Relaxed crystal structures

ScSiSe (P4/nmm), relaxed in PBEsol:
{"group": "P4/nmm", "origin": 2, "cell": {"a": 3.581, "c": 8.435}, "sites": [["Si", "2a", 0.75, 0.25, 0], ["Sc", "2c", 0.25, 0.25, 0.2726], ["Se", "2c", 0.25, 0.25, 0.6242]]}

Sc3SiSe2 (P-3m1), relaxed in r2SCAN:
{"group": "P-3m1", "cell": {"a": 3.863, "c": 9.579}, "sites": [["Si", "1a", 0, 0, 0], ["Sc", "2d", "1/3", "2/3", 0.1529], ["Se", "2d", "1/3", "2/3", 0.6649], ["Sc", "1b", 0, 0, 0.5]]}

Sc2BSe (P63/mmc), relaxed in PBEsol:
{"group": "P6_3/mmc", "cell": {"a": 3.509, "c": 12.79}, "sites": [["Sc", "4f", "1/3", "2/3", 0.6082], ["B", "2a", 0, 0, 0], ["Se", "2c", "1/3", "2/3", 0.25]]}
